Relaxed structures from a DFT study of Al at the (21-31) twin boundary in hcp Ru

They can include metastable forms and reference structures, such as a clean host or a free molecule. Learned potentials proposed many of the starting structures, and made any amorphous part.

A bicrystal and its third vector (AlRu167), relaxed in r2SCAN:
168
Lattice="8.6692 6.1701 -0.0026 -6.474 6.1701 -0.0055 0.0048 -0.0172 24.8544" pbc="T T T"
Ru -2.413 6.272 0.567
Ru 2.635 6.272 0.572
Ru 7.684 6.272 0.573
Ru -1.915 2.555 0.917
Ru 3.137 2.556 0.914
Ru 1.709 8.725 0.914
Ru -0.532 4.715 1.593
Ru 4.516 4.715 1.599
Ru 3.09 10.885 1.592
Ru 0.557 2.304 1.688
Ru -0.87 8.474 1.69
Ru 4.176 8.474 1.69
Ru -3.015 4.409 2.407
Ru 2.033 4.409 2.404
Ru 0.608 10.579 2.403
Ru -4.113 6.79 2.509
Ru 0.934 6.789 2.513
Ru 5.983 6.79 2.512
Ru -0.157 0.361 3.265
Ru -1.583 6.53 3.258
Ru 3.465 6.53 3.263
Ru -1.244 2.754 3.477
Ru 3.805 2.754 3.479
Ru 2.379 8.924 3.478
Ru 1.275 2.46 4.165
Ru -0.149 8.629 4.164
Ru 4.899 8.63 4.162
Ru -4.862 4.865 4.261
Ru 0.187 4.865 4.262
Ru 5.234 4.863 4.266
Ru -2.338 4.573 4.998
Ru 2.71 4.574 4.995
Ru 1.283 10.744 4.995
Ru -3.403 6.971 5.133
Ru 1.646 6.97 5.14
Ru 6.694 6.971 5.139
Ru 0.547 0.509 5.862
Ru -0.881 6.68 5.859
Ru 4.169 6.679 5.859
Ru -0.53 2.929 6.028
Ru -1.958 9.1 6.023
Ru 3.089 9.099 6.021
Ru 1.998 2.617 6.738
Ru 0.572 8.789 6.736
Ru 5.623 8.788 6.74
Ru -4.131 5.039 6.885
Ru 0.915 5.038 6.878
Ru 5.963 5.037 6.888
Ru -1.607 4.753 7.637
Ru 3.439 4.75 7.637
Ru 2.015 10.921 7.635
Ru -2.658 7.143 7.757
Ru 2.389 7.143 7.756
Ru 7.435 7.143 7.762
Ru -0.144 6.849 8.486
Ru -5.198 6.855 8.477
Ru 4.905 6.852 8.48
Ru 0.196 3.104 8.603
Ru -1.238 9.268 8.599
Ru 3.815 9.266 8.594
Ru -2.305 2.8 9.282
Ru 2.746 2.799 9.281
Ru 1.32 8.963 9.281
Ru -3.444 5.185 9.528
Ru 1.607 5.168 9.543
Ru 6.656 5.179 9.54
Ru -0.93 4.906 10.258
Ru 4.125 4.886 10.275
Ru 2.7 11.064 10.258
Ru -0.545 1.107 10.374
Ru -1.967 7.287 10.37
Ru 3.092 7.267 10.359
Ru -4.477 7.062 11.03
Ru 0.587 7.051 11.025
Ru 5.635 7.052 11.041
Ru 0.908 3.231 11.09
Ru -0.483 9.38 11.089
Ru 4.571 9.391 11.07
Ru 1.99 9.081 11.843
Ru -1.637 2.93 11.895
Ru 3.364 2.924 11.856
Ru -2.833 5.435 12.213
Ru 2.236 5.448 12.189
Ru 7.305 5.416 12.201
Ru -5.484 6.006 13.003
Ru -0.473 6.019 12.998
Ru 4.616 6.029 13.005
Ru -0.916 9.745 13.337
Ru 4.104 9.736 13.342
Al 0.56 3.642 13.451
Ru -0.917 1.387 13.994
Ru -2.309 7.601 14.003
Ru 2.726 7.575 13.996
Ru 3.11 3.836 14.122
Ru -1.988 3.858 14.089
Ru 1.645 9.999 14.113
Ru 1.63 1.707 14.807
Ru 0.167 7.902 14.829
Ru 5.202 7.903 14.833
Ru -3.784 5.512 14.943
Ru 6.331 5.534 14.938
Ru 1.275 5.538 14.986
Ru -1.259 5.775 15.678
Ru 3.804 5.782 15.694
Ru 2.363 11.946 15.682
Ru -0.169 3.394 15.899
Ru -1.595 9.556 15.912
Ru 3.447 9.559 15.909
Ru -2.694 3.677 16.583
Ru 2.356 3.677 16.582
Ru 0.929 9.85 16.59
Ru -3.023 7.439 16.675
Ru 2.021 7.443 16.676
Ru 7.071 7.447 16.666
Ru 0.924 1.566 17.408
Ru -0.513 7.739 17.417
Ru 4.545 7.737 17.423
Ru -4.485 5.338 17.56
Ru 0.561 5.334 17.556
Ru 5.611 5.341 17.572
Ru -1.96 5.63 18.288
Ru 3.086 5.632 18.283
Ru 1.66 11.803 18.281
Ru -0.883 3.209 18.438
Ru 4.162 3.212 18.445
Ru 2.736 9.38 18.448
Ru -3.413 3.523 19.16
Ru 1.633 3.522 19.159
Ru 0.206 9.694 19.159
Ru -3.759 7.273 19.299
Ru 1.289 7.276 19.307
Ru 6.337 7.276 19.305
Ru 0.191 1.39 20.054
Ru -1.236 7.558 20.058
Ru 3.811 7.558 20.057
Ru -5.229 5.168 20.187
Ru -0.182 5.167 20.187
Ru 4.866 5.167 20.189
Ru -2.696 5.462 20.902
Ru 2.352 5.462 20.903
Ru 7.4 5.46 20.908
Ru -1.609 3.045 21.018
Ru 3.438 3.045 21.022
Ru 2.012 9.212 21.02
Ru 0.889 3.339 21.705
Ru -0.537 9.512 21.706
Ru 4.511 9.512 21.706
Ru -4.448 7.129 21.947
Ru 0.599 7.13 21.955
Ru 5.648 7.131 21.953
Ru -0.489 1.247 22.685
Ru -1.917 7.416 22.679
Ru 3.132 7.415 22.686
Ru -0.88 5.028 22.783
Ru 4.168 5.029 22.793
Ru 2.743 11.199 22.786
Ru -2.35 2.923 23.515
Ru 2.695 2.922 23.513
Ru -3.422 5.256 23.455
Ru 1.625 5.256 23.451
Ru 6.674 5.257 23.457
Ru 1.27 9.093 23.513
Ru 0.243 3.22 24.281
Ru -1.182 9.389 24.281
Ru 3.867 9.39 24.281
Ru -5.096 6.862 24.626
Ru -0.047 6.858 24.635
Ru 5.001 6.861 24.634

A bicrystal and its third vector (Ru168), relaxed in r2SCAN:
168
Lattice="8.6692 6.1701 0 -6.474 6.1701 0 0 0 24.8653" pbc="T T T"
Ru -2.414 6.275 0.573
Ru 2.633 6.275 0.573
Ru 7.681 6.275 0.573
Ru -1.917 2.558 0.914
Ru 3.131 2.558 0.914
Ru 1.705 8.728 0.914
Ru -0.533 4.716 1.592
Ru 4.515 4.716 1.592
Ru 3.089 10.886 1.592
Ru 0.552 2.303 1.689
Ru -0.874 8.473 1.689
Ru 4.174 8.473 1.689
Ru -3.015 4.409 2.405
Ru 2.032 4.409 2.405
Ru 0.606 10.579 2.405
Ru -4.114 6.79 2.513
Ru 0.934 6.79 2.513
Ru 5.982 6.79 2.513
Ru -0.158 0.36 3.262
Ru -1.584 6.53 3.262
Ru 3.464 6.53 3.262
Ru -1.244 2.754 3.479
Ru 3.804 2.754 3.479
Ru 2.378 8.924 3.479
Ru 1.275 2.46 4.163
Ru -0.151 8.63 4.163
Ru 4.897 8.63 4.163
Ru -4.863 4.864 4.259
Ru 0.184 4.864 4.259
Ru 5.232 4.864 4.259
Ru -2.339 4.573 4.995
Ru 2.708 4.573 4.995
Ru 1.282 10.743 4.995
Ru -3.404 6.97 5.138
Ru 1.644 6.97 5.138
Ru 6.692 6.97 5.138
Ru 0.545 0.509 5.86
Ru -0.881 6.679 5.86
Ru 4.166 6.679 5.86
Ru -0.533 2.929 6.023
Ru -1.959 9.099 6.023
Ru 3.088 9.099 6.023
Ru 1.998 2.617 6.737
Ru 0.572 8.787 6.737
Ru 5.619 8.787 6.737
Ru -4.132 5.035 6.882
Ru 0.916 5.035 6.882
Ru 5.963 5.035 6.882
Ru -1.608 4.752 7.636
Ru 3.44 4.752 7.636
Ru 2.014 10.922 7.636
Ru -2.661 7.143 7.761
Ru 2.387 7.143 7.761
Ru 7.435 7.143 7.761
Ru -5.194 6.849 8.48
Ru -0.147 6.849 8.48
Ru 4.901 6.849 8.48
Ru 0.192 3.096 8.598
Ru -1.234 9.266 8.598
Ru 3.814 9.266 8.598
Ru -2.306 2.799 9.284
Ru 2.742 2.799 9.284
Ru 1.316 8.969 9.284
Ru -3.443 5.18 9.533
Ru 1.605 5.18 9.533
Ru 6.653 5.18 9.533
Ru -0.926 4.894 10.262
Ru 4.122 4.894 10.262
Ru 2.696 11.064 10.262
Ru -0.537 1.111 10.363
Ru -1.964 7.281 10.363
Ru 3.084 7.281 10.363
Ru -4.468 7.054 11.031
Ru 0.579 7.054 11.031
Ru 5.627 7.054 11.031
Ru 0.936 3.218 11.09
Ru -0.491 9.388 11.09
Ru 4.557 9.388 11.09
Ru -1.66 2.92 11.859
Ru 3.388 2.92 11.859
Ru 1.962 9.09 11.859
Ru -2.795 5.447 12.211
Ru 2.253 5.447 12.211
Ru 7.301 5.447 12.211
Ru -5.486 6.065 13.005
Ru -0.438 6.065 13.005
Ru 4.61 6.065 13.005
Ru 0.491 3.612 13.347
Ru -0.936 9.782 13.347
Ru 4.112 9.782 13.347
Ru -0.893 1.454 14.024
Ru -2.32 7.625 14.024
Ru 2.728 7.625 14.024
Ru -1.979 3.867 14.122
Ru 3.069 3.867 14.122
Ru 1.643 10.037 14.122
Ru 1.589 1.761 14.837
Ru 0.163 7.931 14.837
Ru 5.211 7.931 14.837
Ru -3.786 5.55 14.946
Ru 1.261 5.55 14.946
Ru 6.309 5.55 14.946
Ru -1.268 5.81 15.695
Ru 3.779 5.81 15.695
Ru 2.353 11.98 15.695
Ru -0.182 3.416 15.911
Ru -1.608 9.587 15.911
Ru 3.439 9.587 15.911
Ru -2.702 3.71 16.596
Ru 2.346 3.71 16.596
Ru 0.92 9.88 16.596
Ru -3.037 7.476 16.692
Ru 2.011 7.476 16.692
Ru 7.059 7.476 16.692
Ru 0.913 1.597 17.428
Ru -0.513 7.767 17.428
Ru 4.535 7.767 17.428
Ru -4.496 5.37 17.571
Ru 0.551 5.37 17.571
Ru 5.599 5.37 17.571
Ru -1.971 5.662 18.293
Ru 3.077 5.662 18.293
Ru 1.65 11.832 18.293
Ru -0.893 3.241 18.456
Ru 4.155 3.241 18.456
Ru 2.729 9.411 18.456
Ru -3.424 3.553 19.17
Ru 1.624 3.553 19.17
Ru 0.197 9.723 19.17
Ru -3.768 7.305 19.315
Ru 1.28 7.305 19.315
Ru 6.327 7.305 19.315
Ru 0.182 1.419 20.069
Ru -1.245 7.589 20.069
Ru 3.803 7.589 20.069
Ru -5.24 5.197 20.194
Ru -0.192 5.197 20.194
Ru 4.856 5.197 20.194
Ru -2.706 5.491 20.912
Ru 2.342 5.491 20.912
Ru 7.39 5.491 20.912
Ru -1.619 3.074 21.031
Ru 3.429 3.074 21.031
Ru 2.003 9.245 21.031
Ru 0.879 3.371 21.716
Ru -0.547 9.541 21.716
Ru 4.501 9.541 21.716
Ru -4.457 7.16 21.966
Ru 0.59 7.16 21.966
Ru 5.638 7.16 21.966
Ru -0.5 1.276 22.695
Ru -1.926 7.446 22.695
Ru 3.121 7.446 22.695
Ru -0.889 5.059 22.796
Ru 4.159 5.059 22.796
Ru 2.733 11.229 22.796
Ru -2.362 2.953 23.523
Ru 2.686 2.953 23.523
Ru -3.432 5.286 23.464
Ru 1.616 5.286 23.464
Ru 6.664 5.286 23.464
Ru 1.26 9.123 23.523
Ru 0.234 3.25 24.291
Ru -1.193 9.42 24.291
Ru 3.855 9.42 24.291
Ru -5.105 6.893 24.644
Ru -0.058 6.893 24.644
Ru 4.99 6.893 24.644

A bicrystal and its third vector (Ru56), relaxed in r2SCAN:
{"group": "P2_1", "cell": {"a": 5.048, "b": 24.865, "c": 6.333, "beta": 103.02}, "sites": [["Ru", "2a", 0.0037, 0.399, 0.8997], ["Ru", "2a", 0.016, 0.7291, 0.4238], ["Ru", "2a", 0.0556, 0.6166, 0.839], ["Ru", "2a", 0.062, 0.0564, 0.8572], ["Ru", "2a", 0.0877, 0.2232, 0.1841], ["Ru", "2a", 0.1051, 0.9033, 0.7144], ["Ru", "2a", 0.1345, 0.3326, 0.6016], ["Ru", "2a", 0.1451, 0.7933, 0.1294], ["Ru", "2a", 0.1673, 0.0539, 0.4792], ["Ru", "2a", 0.1716, 0.6266, 0.4532], ["Ru", "2a", 0.1956, 0.5089, 0.8825], ["Ru", "2a", 0.215, 0.1589, 0.8901], ["Ru", "2a", 0.2384, 0.9632, 0.4143], ["Ru", "2a", 0.2404, 0.3288, 0.2119], ["Ru", "2a", 0.2463, 0.7991, 0.7411], ["Ru", "2a", 0.2842, 0.432, 0.6265], ["Ru", "2a", 0.3004, 0.6879, 0.1574], ["Ru", "2a", 0.3051, 0.5231, 0.4729], ["Ru", "2a", 0.3093, 0.977, 0.0166], ["Ru", "2a", 0.3198, 0.1542, 0.4985], ["Ru", "2a", 0.3684, 0.2644, 0.9179], ["Ru", "2a", 0.38, 0.8601, 0.4461], ["Ru", "2a", 0.3891, 0.436, 0.2357], ["Ru", "2a", 0.3993, 0.6929, 0.7697], ["Ru", "2a", 0.4446, 0.5832, 0.1796], ["Ru", "2a", 0.4592, 0.0873, 0.2072], ["Ru", "2a", 0.4713, 0.2578, 0.5254], ["Ru", "2a", 0.4858, 0.8688, 0.0583]]}
